Relaxed structures from a DFT study of these cases:
- (benzene)(1,3-cyclohexadiene)ruthenium adsorbed on Cu2O(100) with 5.6 bridging OH per nm² (a model of copper's native oxide)
- the reaction O-H* + Ru(C6H6)(chd) → O-Ru(C6H6)(chd·H)* (Ru(C6H6)(chd) = (benzene)(1,3-cyclohexadiene)ruthenium) on Cu2O(100) with 5.6 bridging OH per nm² (a model of copper's native oxide)
- the reaction Ru(C6H6)(chd) → C12H13Ru* + H* (by C-H scission, and then H2O leaves to the gas, taking the surface's OH with it; Ru(C6H6)(chd) = (benzene)(1,3-cyclohexadiene)ruthenium) on Cu2O(100) with 5.6 bridging OH per nm² (a model of copper's native oxide)
- the reaction O-H* + Ru(C6H6)(chd) → O-Ru(chd)(C6H6·H)* (Ru(C6H6)(chd) = (benzene)(1,3-cyclohexadiene)ruthenium) on Cu2O(100) with 5.6 bridging OH per nm² (a model of copper's native oxide)
- the reaction Ru(C6H6)(chd) → Ru(C6H6)* + chd (Ru(C6H6)(chd) = (benzene)(1,3-cyclohexadiene)ruthenium) on Cu2O(100) with 5.6 bridging OH per nm² (a model of copper's native oxide)

They can include metastable forms and reference structures, such as a clean host or a free molecule. Learned potentials proposed many of the starting structures, and made any amorphous part.

A slab (C12Cu64H30O40Ru), relaxed in r2SCAN+rVV10 with the first 56 atoms held:
147
Lattice="11.9648 0 0 0 11.9648 0 0 0 30" pbc="T T F"
H 2.984 0.804 6.008
H 8.967 0.816 6.012
H 5.975 3.802 6.002
H 11.955 3.81 6.005
H 2.991 6.791 6.003
H 8.97 6.787 6
H -0.001 9.783 6.015
H 5.982 9.79 6.003
O 5.976 2.989 6.521
O 11.957 2.994 6.521
O 2.989 5.976 6.522
O 8.971 5.975 6.521
O 5.98 8.975 6.521
O 11.962 8.967 6.53
O 2.984 11.954 6.526
O 8.966 11.963 6.525
Cu 1.565 0.014 7.71
Cu 4.402 0.014 7.711
Cu 7.549 0.019 7.712
Cu 10.384 0.017 7.71
Cu 1.411 3.013 7.706
Cu 4.558 3.011 7.706
Cu 7.394 3.013 7.707
Cu 10.54 3.014 7.707
Cu 1.57 6.001 7.706
Cu 4.406 5.999 7.708
Cu 7.552 5.999 7.706
Cu 10.388 6.001 7.708
Cu 1.416 8.988 7.714
Cu 4.563 8.997 7.706
Cu 7.397 8.995 7.708
Cu 10.542 8.988 7.713
O 5.975 0.001 8.656
O 2.984 2.988 8.651
O 8.967 2.99 8.653
O 5.98 5.982 8.652
O 11.962 5.983 8.652
O 2.992 8.972 8.655
O 8.968 8.971 8.656
O 11.957 11.963 8.655
Cu 2.983 1.487 9.714
Cu 5.978 1.505 9.71
Cu 8.969 1.488 9.714
Cu 11.958 1.503 9.708
Cu 2.985 4.491 9.708
Cu 5.98 4.481 9.716
Cu 8.97 4.493 9.71
Cu 11.96 4.482 9.714
Cu 2.989 7.469 9.715
Cu 5.978 7.486 9.708
Cu 8.969 7.469 9.718
Cu 11.961 7.485 9.71
Cu 2.986 10.476 9.71
Cu 5.977 10.464 9.718
Cu 8.969 10.476 9.71
Cu 11.958 10.46 9.715
O 0.018 2.988 10.783
O 5.973 2.99 10.791
O 2.983 5.976 10.789
O 8.94 5.978 10.793
O 0.027 8.97 10.791
O 5.99 8.971 10.793
O 2.971 11.962 10.793
O 8.967 11.963 10.79
Cu 1.502 2.981 11.867
Cu 4.489 2.986 11.874
Cu 7.473 3 11.854
Cu 10.492 2.994 11.85
Cu 1.487 5.973 11.859
Cu 4.465 5.991 11.876
Cu 7.448 5.987 11.868
Cu 10.436 5.983 11.859
Cu 1.52 8.968 11.865
Cu 4.508 8.971 11.88
Cu 7.491 8.971 11.858
Cu 10.506 8.96 11.872
Cu 1.49 11.943 11.884
Cu 4.467 11.95 11.865
Cu 10.457 11.943 11.867
Cu 7.47 11.956 11.858
O 2.993 2.984 12.941
O 8.988 3.012 12.898
O 5.958 5.999 12.948
O 11.942 5.971 12.908
O 3.01 8.971 12.942
O 8.998 8.966 12.918
O 5.973 11.947 12.923
O 11.948 11.922 12.942
Cu 8.951 1.444 13.841
Cu 0.009 4.362 13.807
Cu 8.895 7.376 13.839
Cu 0.111 7.572 13.813
Cu 8.942 10.557 13.839
Cu 3.026 1.412 13.887
Cu 0.012 1.534 13.876
Cu 5.989 1.563 13.859
Cu 5.979 4.412 13.873
Cu 2.992 4.559 13.883
Cu 8.943 4.554 13.886
Cu 2.991 7.395 13.885
Cu 6.041 7.568 13.906
Cu 0.081 10.377 13.925
Cu 6.043 10.386 13.892
Cu 3.023 10.541 13.894
O 8.87 0.024 15.011
O 5.968 2.983 15.047
O 11.949 2.969 15.036
O 8.758 5.972 15.037
O 0.309 8.939 15.046
O 3.015 -0.001 15.075
O 2.954 5.974 15.072
O 6.061 8.983 15.098
H 9.652 0.016 15.576
H 0.801 2.986 15.552
H 6.791 2.984 15.553
H 3.766 5.971 15.593
H 6.888 8.988 15.597
H 3.834 11.962 15.587
H 0.03 6.025 15.716
H 9.423 6.046 15.74
H 9.609 8.63 15.841
H 11.624 8.844 15.759
H 10.523 4.353 16.824
C 11.921 6.005 16.801
C 9.583 8.704 16.934
H 7.921 7.215 17.046
H 1.389 7.618 17.048
H 10.662 10.566 16.972
H 8.93 10.729 17.244
C 11.076 5.065 17.427
C 9.804 10.108 17.478
C 0.745 6.915 17.56
C 8.619 7.855 17.577
Ru 10.557 7.166 18.149
C 10.95 5.079 18.835
C 0.646 6.899 18.961
C 8.726 7.849 18.996
C 10.042 10.054 18.989
H 11.071 10.337 19.226
H 10.271 4.396 19.331
C 9.792 8.655 19.506
H 9.396 10.772 19.512
C 11.712 5.998 19.598
H 8.124 7.187 19.609
H 1.204 7.612 19.554
H 10.037 8.51 20.557
H 11.591 6.034 20.673

A slab (C12Cu64H30O40Ru), relaxed in r2SCAN+rVV10 with the first 56 atoms held:
147
Lattice="11.9648 0 0 0 11.9648 0 0 0 30" pbc="T T F"
H 2.984 0.804 6.008
H 8.967 0.816 6.012
H 5.975 3.802 6.002
H 11.955 3.81 6.005
H 2.991 6.791 6.003
H 8.97 6.787 6
H -0.001 9.783 6.015
H 5.982 9.79 6.003
O 5.976 2.989 6.521
O 11.957 2.994 6.521
O 2.989 5.976 6.522
O 8.971 5.975 6.521
O 5.98 8.975 6.521
O 11.962 8.967 6.53
O 2.984 11.954 6.526
O 8.966 11.963 6.525
Cu 1.565 0.014 7.71
Cu 4.402 0.014 7.711
Cu 7.549 0.019 7.712
Cu 10.384 0.017 7.71
Cu 1.411 3.013 7.706
Cu 4.558 3.011 7.706
Cu 7.394 3.013 7.707
Cu 10.54 3.014 7.707
Cu 1.57 6.001 7.706
Cu 4.406 5.999 7.708
Cu 7.552 5.999 7.706
Cu 10.388 6.001 7.708
Cu 1.416 8.988 7.714
Cu 4.563 8.997 7.706
Cu 7.397 8.995 7.708
Cu 10.542 8.988 7.713
O 5.975 0.001 8.656
O 2.984 2.988 8.651
O 8.967 2.99 8.653
O 5.98 5.982 8.652
O 11.962 5.983 8.652
O 2.992 8.972 8.655
O 8.968 8.971 8.656
O 11.957 11.963 8.655
Cu 2.983 1.487 9.714
Cu 5.978 1.505 9.71
Cu 8.969 1.488 9.714
Cu 11.958 1.503 9.708
Cu 2.985 4.491 9.708
Cu 5.98 4.481 9.716
Cu 8.97 4.493 9.71
Cu 11.96 4.482 9.714
Cu 2.989 7.469 9.715
Cu 5.978 7.486 9.708
Cu 8.969 7.469 9.718
Cu 11.961 7.485 9.71
Cu 2.986 10.476 9.71
Cu 5.977 10.464 9.718
Cu 8.969 10.476 9.71
Cu 11.958 10.46 9.715
O 5.953 2.99 10.788
O 11.96 2.989 10.789
O 3.013 5.977 10.787
O 9.013 5.977 10.791
O 5.971 8.972 10.79
O 11.919 8.971 10.794
O 2.987 11.962 10.793
O 8.982 11.961 10.789
Cu 4.518 5.99 11.845
Cu 10.523 5.975 11.843
Cu 1.498 -0.001 11.872
Cu 4.484 0 11.864
Cu 1.48 2.996 11.875
Cu 4.465 2.992 11.869
Cu 7.447 2.982 11.856
Cu 10.466 2.963 11.861
Cu 1.531 5.977 11.87
Cu 7.525 5.989 11.866
Cu 1.456 8.966 11.856
Cu 4.466 8.974 11.851
Cu 7.443 8.962 11.892
Cu 10.439 8.972 11.891
Cu 7.496 11.953 11.865
Cu 10.468 11.958 11.87
O -0.001 0.005 12.938
O 5.995 0 12.919
O 8.95 2.941 12.908
O 2.976 2.995 12.947
O 0.039 5.972 12.933
O 6.02 6.01 12.91
O 2.962 8.971 12.91
O 8.937 8.967 12.964
Cu 5.908 4.378 13.768
Cu 9.189 4.518 13.812
Cu 5.846 7.62 13.806
Cu 2.994 1.415 13.881
Cu 8.996 1.373 13.863
Cu 0.024 1.574 13.891
Cu 5.992 1.562 13.878
Cu 0.044 4.395 13.883
Cu 3.051 4.571 13.894
Cu 3.036 7.405 13.875
Cu 9.173 7.4 13.885
Cu 0.055 7.551 13.878
Cu 0.044 10.396 13.883
Cu 5.902 10.413 13.889
Cu 2.983 10.547 13.858
Cu 8.988 10.534 13.913
O 9.509 5.936 14.943
O 5.88 3.002 15.02
O 5.708 8.998 15.05
O 0.025 2.984 15.09
O 3.066 5.994 15.073
O 0.052 8.976 15.063
O 2.972 11.956 15.06
O 8.988 11.956 15.096
H 6.742 5.974 15.465
H 0.857 2.972 15.581
H 6.655 3.115 15.587
H 3.896 6 15.572
H 0.878 8.979 15.563
H 3.796 11.943 15.563
H 9.82 11.957 15.587
H 6.436 8.935 15.681
H 8.989 5.848 15.759
H 8.884 2.767 16.105
C 6.594 6.119 16.534
H 5.153 4.553 16.817
H 8.238 7.564 16.833
H 10.532 4.459 16.88
C 8.816 3.162 17.116
C 5.662 5.373 17.322
C 7.433 6.994 17.29
H 7.011 2.072 17.611
C 9.757 4.121 17.557
C 7.769 2.759 17.972
Ru 7.711 4.985 17.95
H 4.036 6.631 17.961
C 4.863 6.064 18.409
C 7.188 6.939 18.7
C 9.69 4.61 18.885
H 4.4 5.305 19.045
H 10.396 5.358 19.222
C 5.771 6.982 19.235
H 5.402 8.016 19.221
C 7.705 3.233 19.314
H 7.93 7.427 19.33
C 8.675 4.149 19.764
H 6.904 2.916 19.968
H 5.778 6.675 20.283
H 8.609 4.554 20.766

A slab (C12Cu64H30O40Ru), relaxed in r2SCAN+rVV10 with the first 56 atoms held:
147
Lattice="11.9648 0 0 0 11.9648 0 0 0 30" pbc="T T F"
H 2.984 0.804 6.008
H 8.967 0.816 6.012
H 5.975 3.802 6.002
H 11.955 3.81 6.005
H 2.991 6.791 6.003
H 8.97 6.787 6
H -0.001 9.783 6.015
H 5.982 9.79 6.003
O 5.976 2.989 6.521
O 11.957 2.994 6.521
O 2.989 5.976 6.522
O 8.971 5.975 6.521
O 5.98 8.975 6.521
O 11.962 8.967 6.53
O 2.984 11.954 6.526
O 8.966 11.963 6.525
Cu 1.565 0.014 7.71
Cu 4.402 0.014 7.711
Cu 7.549 0.019 7.712
Cu 10.384 0.017 7.71
Cu 1.411 3.013 7.706
Cu 4.558 3.011 7.706
Cu 7.394 3.013 7.707
Cu 10.54 3.014 7.707
Cu 1.57 6.001 7.706
Cu 4.406 5.999 7.708
Cu 7.552 5.999 7.706
Cu 10.388 6.001 7.708
Cu 1.416 8.988 7.714
Cu 4.563 8.997 7.706
Cu 7.397 8.995 7.708
Cu 10.542 8.988 7.713
O 5.975 0.001 8.656
O 2.984 2.988 8.651
O 8.967 2.99 8.653
O 5.98 5.982 8.652
O 11.962 5.983 8.652
O 2.992 8.972 8.655
O 8.968 8.971 8.656
O 11.957 11.963 8.655
Cu 2.983 1.487 9.714
Cu 5.978 1.505 9.71
Cu 8.969 1.488 9.714
Cu 11.958 1.503 9.708
Cu 2.985 4.491 9.708
Cu 5.98 4.481 9.716
Cu 8.97 4.493 9.71
Cu 11.96 4.482 9.714
Cu 2.989 7.469 9.715
Cu 5.978 7.486 9.708
Cu 8.969 7.469 9.718
Cu 11.961 7.485 9.71
Cu 2.986 10.476 9.71
Cu 5.977 10.464 9.718
Cu 8.969 10.476 9.71
Cu 11.958 10.46 9.715
O 5.954 2.99 10.794
O 11.963 2.989 10.788
O 3.023 5.977 10.786
O 8.97 5.978 10.793
O 5.988 8.971 10.791
O 11.925 8.971 10.789
O 2.997 11.963 10.79
O 8.977 11.962 10.792
Cu 10.476 5.965 11.849
Cu 1.461 8.983 11.846
Cu 1.512 0.01 11.869
Cu 10.469 0.003 11.868
Cu 1.48 2.981 11.879
Cu 4.474 2.976 11.89
Cu 7.453 2.988 11.86
Cu 10.467 2.987 11.859
Cu 1.529 5.971 11.853
Cu 4.519 5.973 11.855
Cu 7.489 5.972 11.88
Cu 4.488 8.993 11.853
Cu 7.467 8.955 11.884
Cu 10.44 8.962 11.872
Cu 4.486 11.96 11.868
Cu 7.489 11.956 11.87
O 0.012 0.022 12.926
O 8.961 2.982 12.913
O 0.022 5.958 12.897
O 5.996 5.971 12.947
O 2.97 9.019 12.89
O 5.987 11.952 12.931
O 2.971 2.961 12.956
O 8.958 8.951 12.96
Cu 11.918 4.362 13.823
Cu 3.112 7.417 13.778
Cu 11.908 7.579 13.775
Cu 3.004 1.399 13.918
Cu 8.983 1.412 13.865
Cu 6.016 1.555 13.884
Cu 11.946 1.575 13.9
Cu 6.013 4.393 13.888
Cu 3.083 4.535 13.888
Cu 9.008 4.543 13.883
Cu 9.021 7.375 13.907
Cu 5.983 7.551 13.885
Cu 0.008 10.423 13.88
Cu 5.993 10.384 13.885
Cu 8.98 10.537 13.884
Cu 2.994 10.58 13.861
O 3.326 6.009 14.954
O 11.825 8.973 14.995
O 8.968 0 15.061
O 6.006 2.969 15.07
O 11.847 2.991 15.076
O 9 5.948 15.082
O 5.95 8.971 15.077
O 2.991 11.949 15.112
H 9.794 0.003 15.563
H 0.668 3.034 15.637
H 6.827 2.97 15.578
H 9.801 5.931 15.624
H 0.541 6.053 15.595
H 6.761 8.969 15.602
H 3.826 11.94 15.597
H 2.713 6.118 15.697
H 0.561 8.867 15.657
H 3.376 8.809 15.931
C 0.432 6.031 16.68
H 10.899 7.638 16.822
C 3.111 8.662 16.974
H 1.682 10.294 17.029
H 2.06 4.684 17.097
H 4.412 6.954 17.201
C 11.486 6.898 17.357
C 1.231 5.227 17.556
C 2.154 9.496 17.594
C 3.721 7.618 17.704
Ru 1.524 7.342 17.957
H 0.032 3.629 18.344
C 0.579 4.505 18.719
C 11.56 6.803 18.78
C 1.825 9.288 18.954
C 3.436 7.449 19.089
H 11.041 7.582 19.335
H 1.355 4.122 19.385
H 1.059 9.891 19.423
H 10.589 5.038 19.528
C 11.603 5.455 19.468
H 3.907 6.649 19.645
C 2.496 8.287 19.713
H 11.938 5.593 20.499
H 2.235 8.132 20.752

A slab (C12Cu64H30O40Ru), relaxed in r2SCAN+rVV10 with the first 56 atoms held:
147
Lattice="11.9648 0 0 0 11.9648 0 0 0 30" pbc="T T F"
H 2.984 0.804 6.008
H 8.967 0.816 6.012
H 5.975 3.802 6.002
H 11.955 3.81 6.005
H 2.991 6.791 6.003
H 8.97 6.787 6
H -0.001 9.783 6.015
H 5.982 9.79 6.003
O 5.976 2.989 6.521
O 11.957 2.994 6.521
O 2.989 5.976 6.522
O 8.971 5.975 6.521
O 5.98 8.975 6.521
O 11.962 8.967 6.53
O 2.984 11.954 6.526
O 8.966 11.963 6.525
Cu 1.565 0.014 7.71
Cu 4.402 0.014 7.711
Cu 7.549 0.019 7.712
Cu 10.384 0.017 7.71
Cu 1.411 3.013 7.706
Cu 4.558 3.011 7.706
Cu 7.394 3.013 7.707
Cu 10.54 3.014 7.707
Cu 1.57 6.001 7.706
Cu 4.406 5.999 7.708
Cu 7.552 5.999 7.706
Cu 10.388 6.001 7.708
Cu 1.416 8.988 7.714
Cu 4.563 8.997 7.706
Cu 7.397 8.995 7.708
Cu 10.542 8.988 7.713
O 5.975 0.001 8.656
O 2.984 2.988 8.651
O 8.967 2.99 8.653
O 5.98 5.982 8.652
O 11.962 5.983 8.652
O 2.992 8.972 8.655
O 8.968 8.971 8.656
O 11.957 11.963 8.655
Cu 2.983 1.487 9.714
Cu 5.978 1.505 9.71
Cu 8.969 1.488 9.714
Cu 11.958 1.503 9.708
Cu 2.985 4.491 9.708
Cu 5.98 4.481 9.716
Cu 8.97 4.493 9.71
Cu 11.96 4.482 9.714
Cu 2.989 7.469 9.715
Cu 5.978 7.486 9.708
Cu 8.969 7.469 9.718
Cu 11.961 7.485 9.71
Cu 2.986 10.476 9.71
Cu 5.977 10.464 9.718
Cu 8.969 10.476 9.71
Cu 11.958 10.46 9.715
O 5.997 2.99 10.792
O 11.939 2.99 10.787
O 3.017 5.977 10.785
O 8.961 5.978 10.793
O 5.948 8.971 10.792
O 11.935 8.969 10.792
O 3.008 11.962 10.789
O 8.989 11.963 10.793
Cu 1.476 2.984 11.846
Cu 1.522 5.969 11.847
Cu 10.429 8.975 11.85
Cu 1.523 -0.001 11.868
Cu 10.485 0.005 11.866
Cu 4.501 2.988 11.857
Cu 7.481 2.979 11.877
Cu 10.459 2.979 11.879
Cu 4.498 5.979 11.874
Cu 7.479 5.985 11.882
Cu 10.462 5.966 11.856
Cu 1.456 8.975 11.874
Cu 4.457 8.971 11.871
Cu 7.436 8.979 11.869
Cu 4.504 11.961 11.859
Cu 7.506 11.957 11.876
O 0.027 0.008 12.927
O 2.986 2.987 12.894
O 0.017 5.949 12.895
O 2.955 8.976 12.935
O 8.936 8.987 12.926
O 6.002 11.958 12.93
O 8.97 2.972 12.957
O 5.986 5.989 12.954
Cu 2.986 7.373 13.838
Cu 11.851 10.375 13.827
Cu 3.043 10.571 13.848
Cu 3.038 1.431 13.86
Cu 9.022 1.404 13.914
Cu 6.011 1.566 13.877
Cu 11.952 1.58 13.876
Cu 0 4.402 13.875
Cu 6.004 4.407 13.885
Cu 3.001 4.542 13.863
Cu 8.971 4.559 13.881
Cu 8.956 7.408 13.866
Cu 11.885 7.501 13.858
Cu 5.944 7.567 13.894
Cu 5.953 10.391 13.887
Cu 9.006 10.548 13.898
O 3.069 0.019 15.046
O 2.947 5.962 15.04
O 11.635 8.937 14.964
O 5.984 2.982 15.065
O 11.892 2.997 15.065
O 8.931 5.988 15.054
O 5.87 8.984 15.086
O 9.002 11.954 15.101
H 3.913 0.031 15.517
H 0.711 2.977 15.628
H 6.8 2.982 15.581
H 3.741 5.978 15.589
H 9.745 5.997 15.572
H 6.666 8.98 15.633
H 9.807 11.942 15.636
H 0.236 8.997 15.751
H 2.794 9.017 15.92
H 0.563 11.418 15.943
H 1.225 7.224 16.649
H 10.566 10.087 16.886
C 2.602 8.863 16.98
C 0.341 11.487 17.01
H 1.579 1.241 17.244
H 11.821 1.601 17.261
C 1.694 7.861 17.391
C 11.225 10.685 17.508
C 0.612 0.887 17.613
H 3.988 10.422 17.602
C 3.286 9.668 17.933
Ru 1.091 9.88 18.262
C 1.388 7.72 18.764
C 11.173 10.623 18.93
C 0.604 0.799 19.144
H 0.657 6.989 19.088
C 3.015 9.489 19.301
H 10.472 9.977 19.448
H 1.586 1.057 19.549
H 11.86 1.518 19.576
C 0.248 11.359 19.583
C 2.05 8.532 19.719
H 3.493 10.125 20.035
H 0.366 11.172 20.649
H 1.799 8.446 20.768

A slab (C12Cu64H30O40Ru), relaxed in r2SCAN+rVV10 with the first 56 atoms held:
147
Lattice="11.9648 0 0 0 11.9648 0 0 0 30" pbc="T T F"
H 2.984 0.804 6.008
H 8.967 0.816 6.012
H 5.975 3.802 6.002
H 11.955 3.81 6.005
H 2.991 6.791 6.003
H 8.97 6.787 6
H -0.001 9.783 6.015
H 5.982 9.79 6.003
O 5.976 2.989 6.521
O 11.957 2.994 6.521
O 2.989 5.976 6.522
O 8.971 5.975 6.521
O 5.98 8.975 6.521
O 11.962 8.967 6.53
O 2.984 11.954 6.526
O 8.966 11.963 6.525
Cu 1.565 0.014 7.71
Cu 4.402 0.014 7.711
Cu 7.549 0.019 7.712
Cu 10.384 0.017 7.71
Cu 1.411 3.013 7.706
Cu 4.558 3.011 7.706
Cu 7.394 3.013 7.707
Cu 10.54 3.014 7.707
Cu 1.57 6.001 7.706
Cu 4.406 5.999 7.708
Cu 7.552 5.999 7.706
Cu 10.388 6.001 7.708
Cu 1.416 8.988 7.714
Cu 4.563 8.997 7.706
Cu 7.397 8.995 7.708
Cu 10.542 8.988 7.713
O 5.975 0.001 8.656
O 2.984 2.988 8.651
O 8.967 2.99 8.653
O 5.98 5.982 8.652
O 11.962 5.983 8.652
O 2.992 8.972 8.655
O 8.968 8.971 8.656
O 11.957 11.963 8.655
Cu 2.983 1.487 9.714
Cu 5.978 1.505 9.71
Cu 8.969 1.488 9.714
Cu 11.958 1.503 9.708
Cu 2.985 4.491 9.708
Cu 5.98 4.481 9.716
Cu 8.97 4.493 9.71
Cu 11.96 4.482 9.714
Cu 2.989 7.469 9.715
Cu 5.978 7.486 9.708
Cu 8.969 7.469 9.718
Cu 11.961 7.485 9.71
Cu 2.986 10.476 9.71
Cu 5.977 10.464 9.718
Cu 8.969 10.476 9.71
Cu 11.958 10.46 9.715
O -0.001 2.989 10.788
O 5.952 2.99 10.794
O 3.023 5.977 10.786
O 8.975 5.978 10.793
O 5.989 8.971 10.791
O 11.925 8.971 10.788
O 2.997 11.963 10.79
O 8.977 11.962 10.792
Cu 10.481 5.965 11.849
Cu 1.461 8.985 11.846
Cu 1.512 0.007 11.869
Cu 10.47 0.001 11.867
Cu 1.48 2.98 11.88
Cu 4.472 2.974 11.891
Cu 7.452 2.988 11.859
Cu 10.468 2.986 11.858
Cu 1.531 5.972 11.855
Cu 4.522 5.973 11.852
Cu 7.494 5.971 11.878
Cu 4.489 8.995 11.853
Cu 7.469 8.955 11.883
Cu 10.441 8.962 11.873
Cu 4.486 11.96 11.868
Cu 7.488 11.956 11.87
O 0.012 0.016 12.926
O 8.961 2.981 12.912
O 0.025 5.959 12.9
O 5.999 5.969 12.943
O 2.971 9.023 12.889
O 5.987 11.952 12.931
O 2.97 2.959 12.959
O 8.959 8.951 12.961
Cu 11.915 4.361 13.821
Cu 3.121 7.421 13.774
Cu 11.907 7.582 13.776
Cu 3.002 1.397 13.921
Cu 8.98 1.411 13.865
Cu 6.02 1.555 13.884
Cu 11.949 1.57 13.899
Cu 6.015 4.392 13.887
Cu 3.096 4.534 13.886
Cu 9.013 4.542 13.882
Cu 9.024 7.374 13.907
Cu 5.995 7.55 13.882
Cu 0.005 10.419 13.883
Cu 6.002 10.383 13.884
Cu 8.981 10.538 13.885
Cu 2.996 10.58 13.866
O 3.349 6.013 14.946
O 11.825 8.972 15.002
O 8.968 0 15.062
O 6.011 2.969 15.07
O 11.847 2.988 15.072
O 9.009 5.947 15.082
O 5.971 8.969 15.074
O 2.993 11.948 15.117
H 9.793 0.006 15.563
H 0.666 3.034 15.635
H 6.833 2.971 15.576
H 9.812 5.93 15.62
H 0.551 6.07 15.579
H 6.786 8.968 15.591
H 3.831 11.941 15.598
H 2.747 6.122 15.697
H 0.567 8.866 15.657
H 3.462 8.755 15.94
C 0.45 6.031 16.664
H 10.915 7.632 16.843
H 2.082 4.678 17.044
C 3.171 8.626 16.979
H 1.75 10.265 16.976
H 4.455 6.913 17.261
C 11.51 6.886 17.362
C 1.259 5.215 17.52
C 2.202 9.472 17.563
C 3.757 7.59 17.738
Ru 1.552 7.327 17.95
H 0.066 3.605 18.293
C 0.618 4.474 18.677
C 11.597 6.771 18.783
C 1.848 9.293 18.922
C 3.443 7.444 19.119
H 1.4 4.079 19.329
C 11.649 5.412 19.45
H 11.082 7.54 19.355
H 1.077 9.91 19.365
H 10.636 4.994 19.514
H 3.899 6.654 19.7
C 2.496 8.301 19.709
H 0.03 5.535 20.479
H 2.214 8.166 20.745

A slab (C12Cu64H30O40Ru), relaxed in r2SCAN+rVV10 with the first 56 atoms held:
147
Lattice="11.9648 0 0 0 11.9648 0 0 0 30" pbc="T T F"
H 2.984 0.804 6.008
H 8.967 0.816 6.012
H 5.975 3.802 6.002
H 11.955 3.81 6.005
H 2.991 6.791 6.003
H 8.97 6.787 6
H -0.001 9.783 6.015
H 5.982 9.79 6.003
O 5.976 2.989 6.521
O 11.957 2.994 6.521
O 2.989 5.976 6.522
O 8.971 5.975 6.521
O 5.98 8.975 6.521
O 11.962 8.967 6.53
O 2.984 11.954 6.526
O 8.966 11.963 6.525
Cu 1.565 0.014 7.71
Cu 4.402 0.014 7.711
Cu 7.549 0.019 7.712
Cu 10.384 0.017 7.71
Cu 1.411 3.013 7.706
Cu 4.558 3.011 7.706
Cu 7.394 3.013 7.707
Cu 10.54 3.014 7.707
Cu 1.57 6.001 7.706
Cu 4.406 5.999 7.708
Cu 7.552 5.999 7.706
Cu 10.388 6.001 7.708
Cu 1.416 8.988 7.714
Cu 4.563 8.997 7.706
Cu 7.397 8.995 7.708
Cu 10.542 8.988 7.713
O 5.975 0.001 8.656
O 2.984 2.988 8.651
O 8.967 2.99 8.653
O 5.98 5.982 8.652
O 11.962 5.983 8.652
O 2.992 8.972 8.655
O 8.968 8.971 8.656
O 11.957 11.963 8.655
Cu 2.983 1.487 9.714
Cu 5.978 1.505 9.71
Cu 8.969 1.488 9.714
Cu 11.958 1.503 9.708
Cu 2.985 4.491 9.708
Cu 5.98 4.481 9.716
Cu 8.97 4.493 9.71
Cu 11.96 4.482 9.714
Cu 2.989 7.469 9.715
Cu 5.978 7.486 9.708
Cu 8.969 7.469 9.718
Cu 11.961 7.485 9.71
Cu 2.986 10.476 9.71
Cu 5.977 10.464 9.718
Cu 8.969 10.476 9.71
Cu 11.958 10.46 9.715
O 5.998 2.991 10.792
O 11.94 2.99 10.787
O 3.015 5.977 10.785
O 8.959 5.977 10.793
O 5.952 8.971 10.792
O 11.934 8.969 10.792
O 3.007 11.962 10.789
O 8.993 11.963 10.793
Cu 1.476 2.985 11.847
Cu 1.52 5.972 11.847
Cu 10.488 0.003 11.867
Cu 4.502 2.99 11.857
Cu 7.482 2.976 11.877
Cu 10.46 2.978 11.878
Cu 4.496 5.98 11.875
Cu 7.478 5.984 11.882
Cu 10.46 5.968 11.856
Cu 1.456 8.976 11.874
Cu 4.46 8.97 11.869
Cu 7.439 8.978 11.87
Cu 10.43 8.975 11.853
Cu 1.523 11.961 11.87
Cu 4.506 11.961 11.856
Cu 7.509 11.957 11.875
O 0.028 0.001 12.93
O 2.986 2.991 12.894
O 0.015 5.955 12.894
O 2.958 8.976 12.933
O 8.938 8.986 12.93
O 6.004 11.957 12.927
O 8.971 2.967 12.956
O 5.985 5.988 12.954
Cu 2.984 7.373 13.836
Cu 11.854 10.369 13.833
Cu 3.054 10.571 13.845
Cu 3.044 1.434 13.858
Cu 9.029 1.401 13.915
Cu 6.012 1.565 13.875
Cu 11.957 1.578 13.873
Cu 0.001 4.405 13.87
Cu 6.004 4.406 13.885
Cu 2.998 4.546 13.863
Cu 8.969 4.555 13.879
Cu 8.956 7.405 13.868
Cu 11.888 7.503 13.864
Cu 5.943 7.567 13.893
Cu 5.956 10.391 13.885
Cu 9.014 10.546 13.902
O 3.087 0.02 15.041
O 2.941 5.964 15.041
O 11.644 8.935 14.977
O 5.986 2.98 15.063
O 11.896 2.998 15.056
O 8.928 5.984 15.053
O 5.876 8.984 15.085
O 9.016 11.952 15.105
H 3.933 0.035 15.506
H 0.713 2.981 15.621
H 6.801 2.981 15.58
H 3.735 5.981 15.591
H 9.74 5.992 15.575
H 6.673 8.978 15.629
H 9.825 11.941 15.634
H 0.253 8.997 15.758
H 2.816 9.001 15.902
H 0.582 11.416 15.927
H 1.249 7.225 16.674
H 10.6 10.094 16.911
C 2.638 8.862 16.965
C 0.376 11.496 16.997
H 1.605 1.262 17.189
H 11.843 1.607 17.241
C 1.73 7.87 17.401
H 4.04 10.421 17.547
C 11.268 10.697 17.518
C 0.649 0.902 17.582
C 3.337 9.676 17.898
Ru 1.145 9.901 18.255
C 1.443 7.748 18.781
C 11.236 10.652 18.942
C 0.675 0.828 19.113
H 0.716 7.023 19.125
C 3.084 9.517 19.272
H 1.668 1.082 19.492
H 10.542 10.013 19.477
H 11.946 1.556 19.555
C 0.321 11.394 19.572
C 2.121 8.57 19.715
H 3.574 10.161 19.991
H 0.453 11.218 20.638
H 1.886 8.497 20.769
